Relaxed crystal structures

TaRuP (Pnma), no spin, relaxed in r2SCAN:
{"group": "Pnma", "cell": {"a": 6.301, "b": 3.711, "c": 7.162}, "sites": [["Ta", "4c", 0.0244, 0.25, 0.1718], ["Ru", "4c", 0.1451, 0.25, 0.5636], ["P", "4c", 0.2678, 0.25, 0.8753]]}

VFeP (Pnma), no spin, relaxed in r2SCAN:
{"group": "Pnma", "cell": {"a": 5.858, "b": 3.461, "c": 6.626}, "sites": [["V", "4c", 0.0235, 0.25, 0.1738], ["Fe", "4c", 0.1432, 0.25, 0.5627], ["P", "4c", 0.2716, 0.25, 0.8764]]}
